Sc2AuAl3 (P3m1)

Sc2AuAl3 was modelled from Sc2AuGa3 (P3m1; itself a constructed crystal) by replacing Ga by Al.

We optimised the atoms and lattice with plane-wave PBEsol in VASP, keeping the symmetry. For comparison we relaxed it with the machine-learned potential PET-MAD-S 1.6 and r2SCAN (GPAW).

Computing times, on virtual CPUs of a shared Intel Xeon server
Method | k-points | One run
PBEsol (VASP) | 10×10×6 | not given
r2SCAN (GPAW) | 10×10×6 | 2.4 min on 6 CPUs
PET-MAD-S 1.6 | n/a | under 1 s on 1 CPU
One run is the wall time to compute the 6-atom cell from scratch, at fixed geometry with those k-points, plus any analysis of its bands, orbitals and charges, which differs between methods.

The density of states is a broadened average over interpolated bands, and can be 20% or more from the value at the Fermi level itself.

Method | Formation energy (eV/atom) | Volume per atom (Å³) | Bulk modulus (GPa) | Density of states at E_F (states/eV per atom)
PBEsol | −0.612 | 17.99 | n/a | 0.62
PET-MAD-S 1.6 | −0.636 | 18.50 | 80 | n/a
r2SCAN | −0.647 | 18.65 | n/a | 0.46

It has no band gap in PBEsol, and the states at the Fermi level are mainly Sc d. RPA@r2SCAN in the program VASP has no result, as it didn't converge within the allowed steps.

At 0 K, PET-MAD-S 1.6 finds no imaginary vibration in a supercell of 48 atoms.

The crystal is trigonal (P3m1). Its primitive cell in extended XYZ format, in Å:
6
Lattice="0 2.2291 -3.861 0 2.2291 3.861 6.2697 0 0" pbc="T T T"
Sc 6.232 0 0
Sc 3.062 0 0
Al 4.759 2.229 1.287
Al 1.59 2.229 -1.287
Al 4.52 2.229 -1.287
Au 1.377 2.229 1.287